Relaxed structures: Fm-3m Au(111) on Pnma TiSi(110)

10 cells of Au(111) on 2 of TiSi(110), with [1-21] along [001]; the film is strained by +2.4% and −0.9% in the plane and −1.1% along its normal. The learned potential PET-MAD placed the film on the substrate, for up to three pairs of terminations. DFT then relaxed up to 6 Å on each side of the interface, with the rest of the substrate held and the rest of the film rigid, and the same atoms of each slab alone.

The interface (Au50Si32Ti32), relaxed in r2SCAN+rVV10:
114
Lattice="4.9881 0 0 0 14.8865 0 0 0 36" pbc="T T F"
Ti 1.946 5.649 6.54
Ti 1.946 13.092 6.54
Si 4.44 4.837 6.612
Si 4.44 12.28 6.612
Si 1.782 0.674 6.836
Si 1.782 8.117 6.836
Ti 4.365 7.326 7.49
Ti 4.365 14.769 7.49
Ti 0.637 2.788 7.917
Ti 0.637 10.232 7.917
Si 3.182 2.089 8.087
Si 3.182 9.532 8.087
Si 0.682 5.229 8.6
Si 0.682 12.672 8.6
Ti 3.116 4.489 8.974
Ti 3.116 11.932 8.974
Ti 1.85 7.371 9.418
Ti 1.85 14.814 9.418
Si 4.242 6.614 9.881
Si 4.242 14.057 9.881
Si 1.804 2.362 10.115
Si 1.804 9.805 10.115
Ti 4.354 1.622 10.52
Ti 4.354 9.065 10.52
Ti 0.635 4.475 11.026
Ti 0.635 11.918 11.026
Si 3.214 3.738 11.422
Si 3.214 11.181 11.422
Si 0.722 6.939 11.693
Si 0.722 14.382 11.693
Ti 3.133 6.191 12.11
Ti 3.133 13.634 12.11
Ti 1.855 1.627 12.58
Ti 1.855 9.07 12.58
Si 4.273 0.874 13.009
Si 4.271 8.315 13.002
Si 1.791 4.089 13.302
Si 1.762 11.533 13.267
Ti 4.366 3.343 13.669
Ti 4.342 10.79 13.676
Ti 0.637 6.217 14.167
Ti 0.615 13.661 14.166
Si 3.158 12.933 14.543
Si 3.23 5.47 14.604
Si 0.756 1.236 14.864
Si 0.736 8.666 14.866
Ti 3.158 0.481 15.342
Ti 3.152 7.939 15.331
Ti 1.867 10.803 15.719
Ti 1.888 3.399 15.79
Si 4.335 2.656 16.101
Si 4.306 10.078 16.1
Si 1.796 5.944 16.444
Si 1.78 13.2 16.511
Ti 4.331 12.51 16.681
Ti 4.387 5.092 16.87
Ti 0.629 0.488 17.331
Ti 0.643 8.083 17.387
Si 3.256 7.254 17.874
Si 3.199 14.465 17.915
Ti 3.05 2.105 18.096
Si 0.599 10.684 18.08
Si 0.552 2.934 18.159
Ti 3.043 9.826 18.189
Au 2.052 4.838 18.617
Au 4.194 12.408 19.439
Au 4.756 6.266 19.668
Au 1.644 13.951 19.812
Au 2.185 7.73 20.002
Au 4.204 0.516 20.056
Au 4.091 3.612 20.118
Au 4.747 9.186 20.087
Au 1.834 11.114 20.198
Au 1.621 2.028 20.294
Au 0.172 5.019 22.29
Au 2.709 9.364 22.306
Au 0.138 13.808 22.267
Au 2.572 0.435 22.409
Au 2.553 3.553 22.418
Au 2.712 6.398 22.367
Au 0.247 7.859 22.414
Au 0.101 10.906 22.408
Au 2.661 12.441 22.401
Au 4.978 1.98 22.482
Au 0.909 0.473 24.732
Au 3.403 1.962 24.732
Au 0.909 3.451 24.732
Au 3.403 4.939 24.732
Au 0.909 6.428 24.732
Au 3.403 7.917 24.732
Au 0.909 9.405 24.732
Au 3.403 10.894 24.732
Au 0.909 12.383 24.732
Au 3.403 13.871 24.732
Au 4.221 0.469 27.076
Au 1.727 1.957 27.076
Au 4.221 3.446 27.076
Au 1.727 4.935 27.076
Au 4.221 6.423 27.076
Au 1.727 7.912 27.076
Au 4.221 9.401 27.076
Au 1.727 10.889 27.076
Au 4.221 12.378 27.076
Au 1.727 13.867 27.076
Au 2.549 0.469 29.472
Au 0.055 1.958 29.472
Au 2.549 3.447 29.472
Au 0.055 4.935 29.472
Au 2.549 6.424 29.472
Au 0.055 7.913 29.472
Au 2.549 9.401 29.472
Au 0.055 10.89 29.472
Au 2.549 12.379 29.472
Au 0.055 13.867 29.472

The strained slab of Fm-3m Au(111) alone (Au50), relaxed in r2SCAN+rVV10:
50
Lattice="4.9881 0 0 0 14.8865 0 0 0 23.04" pbc="T T F"
Au 4.311 0.476 6.828
Au 1.818 1.965 6.829
Au 4.311 3.455 6.83
Au 1.818 4.946 6.829
Au 4.312 6.435 6.827
Au 1.818 7.922 6.825
Au 4.311 9.411 6.824
Au 1.816 10.897 6.824
Au 4.31 12.385 6.825
Au 1.816 13.873 6.827
Au 2.609 0.479 9.195
Au 0.114 1.968 9.195
Au 2.608 3.458 9.195
Au 0.115 4.948 9.195
Au 2.61 6.437 9.195
Au 0.116 7.926 9.194
Au 2.61 9.414 9.194
Au 0.115 10.901 9.194
Au 2.609 12.388 9.194
Au 0.115 13.876 9.194
Au 0.921 0.483 11.526
Au 3.415 1.972 11.526
Au 0.921 3.461 11.526
Au 3.415 4.949 11.526
Au 0.921 6.438 11.526
Au 3.415 7.927 11.526
Au 0.921 9.415 11.526
Au 3.415 10.904 11.526
Au 0.921 12.393 11.526
Au 3.415 13.881 11.526
Au 4.234 0.479 13.87
Au 1.74 1.968 13.87
Au 4.234 3.456 13.87
Au 1.74 4.945 13.87
Au 4.234 6.434 13.87
Au 1.74 7.922 13.87
Au 4.234 9.411 13.87
Au 1.74 10.9 13.87
Au 4.234 12.388 13.87
Au 1.74 13.877 13.87
Au 2.561 0.48 16.267
Au 0.067 1.968 16.267
Au 2.561 3.457 16.267
Au 0.067 4.946 16.267
Au 2.561 6.434 16.267
Au 0.067 7.923 16.267
Au 2.561 9.412 16.267
Au 0.067 10.9 16.267
Au 2.561 12.389 16.267
Au 0.067 13.878 16.267

The interface (Au50Si32Ti32), relaxed in r2SCAN+rVV10:
114
Lattice="4.9881 0 0 0 14.8865 0 0 0 38.4" pbc="T T F"
Si 1.836 0.611 7.466
Si 1.836 8.054 7.466
Ti 4.349 0.014 8.084
Ti 4.349 7.457 8.084
Ti 0.602 2.746 8.584
Ti 0.602 10.189 8.584
Si 3.133 2.145 8.667
Si 3.133 9.588 8.667
Si 0.633 5.261 8.938
Si 0.633 12.705 8.938
Ti 3.092 4.509 9.596
Ti 3.092 11.953 9.596
Ti 1.853 7.362 9.995
Ti 1.853 14.805 9.995
Si 4.268 6.593 10.414
Si 4.268 14.037 10.414
Si 1.816 2.371 10.718
Si 1.816 9.814 10.718
Ti 4.36 1.622 11.092
Ti 4.36 9.065 11.092
Ti 0.645 4.509 11.534
Ti 0.645 11.952 11.534
Si 3.232 3.751 12
Si 3.232 11.195 12
Si 0.725 6.955 12.267
Si 0.725 14.399 12.267
Ti 3.129 6.202 12.687
Ti 3.129 13.646 12.687
Ti 1.855 1.627 13.139
Ti 1.855 9.07 13.139
Si 4.266 0.879 13.556
Si 4.266 8.322 13.556
Si 1.772 4.101 13.835
Si 1.772 11.544 13.835
Ti 4.349 3.353 14.252
Ti 4.349 10.796 14.252
Ti 0.644 6.231 14.71
Ti 0.634 13.678 14.717
Si 3.219 5.481 15.119
Si 3.213 12.921 15.144
Si 0.719 1.266 15.422
Si 0.733 8.705 15.406
Ti 3.134 0.497 15.848
Ti 3.149 7.944 15.855
Ti 1.866 3.397 16.331
Ti 1.866 10.835 16.325
Si 4.27 2.614 16.741
Si 4.287 10.074 16.715
Si 1.814 5.898 16.963
Si 1.786 13.34 16.984
Ti 4.389 5.101 17.345
Ti 4.35 12.555 17.419
Ti 0.677 7.978 17.84
Ti 0.634 0.531 17.873
Si 3.238 7.171 18.428
Si 3.182 14.66 18.448
Si 0.652 10.42 18.636
Si 0.672 2.98 18.652
Ti 3.08 9.663 18.909
Ti 3.131 2.278 19.046
Ti 1.919 5.104 19.302
Ti 1.801 12.553 19.343
Si 4.441 4.815 19.813
Si 4.202 11.961 19.905
Au 0.874 0.156 20.636
Au 0.408 8.913 20.609
Au 2.911 7.579 20.95
Au 0.88 2.916 21.17
Au 0.548 6.202 21.547
Au 2.942 10.474 21.504
Au 3.229 13.733 21.51
Au 3.454 1.604 21.616
Au 3.061 4.547 21.73
Au 0.693 12.268 21.779
Au 1.459 1.669 23.72
Au 3.935 9.046 23.691
Au 1.433 7.666 23.751
Au 4.042 0.14 23.91
Au 3.984 3.117 23.941
Au 1.384 4.639 23.895
Au 3.886 6.198 23.874
Au 1.397 10.513 23.86
Au 3.899 12.018 23.91
Au 1.535 13.663 23.923
Au 2.254 0.168 26.207
Au 4.748 1.657 26.207
Au 2.254 3.146 26.207
Au 4.748 4.634 26.207
Au 2.254 6.123 26.207
Au 4.748 7.612 26.207
Au 2.254 9.1 26.207
Au 4.748 10.589 26.207
Au 2.254 12.078 26.207
Au 4.748 13.566 26.207
Au 0.579 0.164 28.551
Au 3.073 1.653 28.551
Au 0.579 3.141 28.551
Au 3.073 4.63 28.551
Au 0.579 6.119 28.551
Au 3.073 7.607 28.551
Au 0.579 9.096 28.551
Au 3.073 10.585 28.551
Au 0.579 12.073 28.551
Au 3.073 13.562 28.551
Au 3.894 0.165 30.948
Au 1.4 1.653 30.948
Au 3.894 3.142 30.948
Au 1.4 4.631 30.948
Au 3.894 6.119 30.948
Au 1.4 7.608 30.948
Au 3.894 9.096 30.948
Au 1.4 10.585 30.948
Au 3.894 12.074 30.948
Au 1.4 13.562 30.948
